Relaxed crystal structures

RbCeSe2 (R-3m), relaxed in r2SCAN+rVV10:
{"group": "R-3m", "cell": {"a": 4.394, "c": 23.62}, "sites": [["Rb", "3a", 0, 0, 0], ["Ce", "3b", 0, 0, 0.5], ["Se", "6c", 0, 0, 0.2343]]}

RbYbSe2 (R-3m), relaxed in r2SCAN+rVV10:
{"group": "R-3m", "cell": {"a": 4.183, "c": 23.491}, "sites": [["Rb", "3a", 0, 0, 0], ["Yb", "3b", 0, 0, 0.5], ["Se", "6c", 0, 0, 0.2312]]}

CsCrTe2 (R-3m), relaxed in r2SCAN+rVV10:
{"group": "R-3m", "cell": {"a": 4.172, "c": 25.626}, "sites": [["Cs", "3a", 0, 0, 0], ["Cr", "3b", 0, 0, 0.5], ["Te", "6c", 0, 0, 0.2221]]}
